Relaxed structures: P42/mnm MgSb2O6(100) on P42/mnm SnO2(100)

1 cell of MgSb2O6(100) on 3 of SnO2(100), with [010] along [010]; the film is strained by +3.9% and +2.2% in the plane and −3.0% along its normal. The learned potential PET-MAD placed the film on the substrate, for up to three pairs of terminations. DFT then relaxed up to 6 Å on each side of the interface, with the rest of the substrate held and the rest of the film rigid, and the same atoms of each slab alone.

The strained slab of P42/mnm MgSb2O6(100) alone (8 Mg, 48 O and 16 Sb atoms), relaxed in r2SCAN+rVV10:
72
Lattice="0 4.7519 0 -9.6145 0 0 0 0 32" pbc="T T F"
O -6.594 1.813 7
O -3.02 1.813 6.999
O 0.001 1.571 7.149
Mg -4.807 2.296 7.921
Sb -8.021 2.3 8.098
Sb -1.592 2.3 8.098
O -6.512 3.437 8.93
O -3.102 3.436 8.93
O 0 3.376 8.852
O -4.807 0.925 9.444
O -7.975 0.961 9.501
O -1.639 0.961 9.5
Sb -6.402 0.026 10.351
Sb -3.213 0.026 10.351
Mg 0 4.748 10.384
O -4.807 3.907 11.231
O -7.948 3.839 11.266
O -1.666 3.838 11.264
O -6.47 1.474 11.707
O -3.144 1.474 11.706
O 0.001 1.522 11.737
Sb -8.015 2.394 12.618
Mg -4.807 2.394 12.618
Sb -1.598 2.393 12.617
O -6.471 3.307 13.529
O -3.144 3.307 13.528
O -0.003 3.263 13.505
O -7.953 0.931 13.963
O -4.809 0.888 13.984
O -1.664 0.929 13.96
Sb -6.406 0.018 14.874
Sb -3.207 0.018 14.872
Mg 0 0.016 14.873
O -7.949 3.859 15.785
O -4.804 3.901 15.762
O -1.661 3.857 15.783
O -9.611 1.526 16.237
O -6.468 1.482 16.217
O -3.144 1.484 16.214
Sb -8.015 2.394 17.128
Mg -4.807 2.394 17.127
Sb -1.598 2.393 17.126
O -6.471 3.307 18.038
O -3.144 3.307 18.038
O -0.003 3.263 18.015
O -7.953 0.931 18.472
O -4.809 0.888 18.494
O -1.664 0.929 18.47
Sb -6.406 0.018 19.383
Sb -3.207 0.018 19.382
Mg 0 0.016 19.382
O -7.954 3.856 20.299
O -4.806 3.899 20.268
O -1.661 3.857 20.3
O -6.471 1.466 20.742
O -3.144 1.467 20.739
O 0 1.534 20.769
Mg -4.808 2.367 21.621
Sb -8.02 2.404 21.655
Sb -1.594 2.404 21.655
O -6.44 3.33 22.511
O -3.177 3.327 22.514
O 0 3.308 22.561
O -7.92 1.056 23.079
O -1.694 1.056 23.079
O -4.807 0.995 23.153
Sb -6.407 4.679 23.912
Sb -3.209 4.678 23.912
Mg -0.003 4.68 24.073
O -4.809 3.972 24.889
O -7.845 4.189 25.007
O -1.772 4.187 25.007
